Relaxed structures: Im-3m Ta(100) on R-3c Ga2O3(01-12)

5 cells of Ta(100) on 2 of Ga2O3(01-12), with [012] along [20-2-1]; the film is strained by +2.1% and −4.3% in the plane and +1.8% along its normal. The learned potential PET-MAD placed the film on the substrate, for up to three pairs of terminations. DFT then relaxed up to 6 Å on each side of the interface, with the rest of the substrate held and the rest of the film rigid, and the same atoms of each slab alone.

The strained slab of Im-3m Ta(100) alone (Ta35), relaxed in r2SCAN+rVV10:
35
Lattice="4.9855 5.3197 0 -4.9855 5.3197 0 0 0 23.04" pbc="T T F"
Ta 0.283 1.929 6.647
Ta -2.708 2.993 6.647
Ta 1.28 5.12 6.647
Ta -1.711 6.185 6.647
Ta -0.714 9.376 6.647
Ta 2.278 2.993 8.125
Ta -0.713 4.057 8.125
Ta -3.704 5.121 8.125
Ta 3.275 6.185 8.125
Ta 0.284 7.248 8.125
Ta 0.285 1.929 9.789
Ta -2.706 2.993 9.789
Ta 1.282 5.12 9.789
Ta -1.709 6.184 9.789
Ta -0.712 9.376 9.789
Ta 2.28 2.992 11.517
Ta -0.712 4.056 11.517
Ta -3.703 5.12 11.517
Ta 3.277 6.184 11.517
Ta 0.285 7.248 11.517
Ta 0.284 1.927 13.215
Ta -2.708 2.991 13.215
Ta 1.281 5.119 13.215
Ta -1.711 6.183 13.215
Ta -0.713 9.375 13.215
Ta 2.276 2.991 14.902
Ta -0.715 4.055 14.902
Ta -3.706 5.119 14.902
Ta 3.273 6.183 14.902
Ta 0.282 7.247 14.902
Ta 0.281 1.928 16.382
Ta -2.71 2.992 16.382
Ta 1.278 5.12 16.382
Ta -1.713 6.184 16.382
Ta -0.716 9.376 16.382
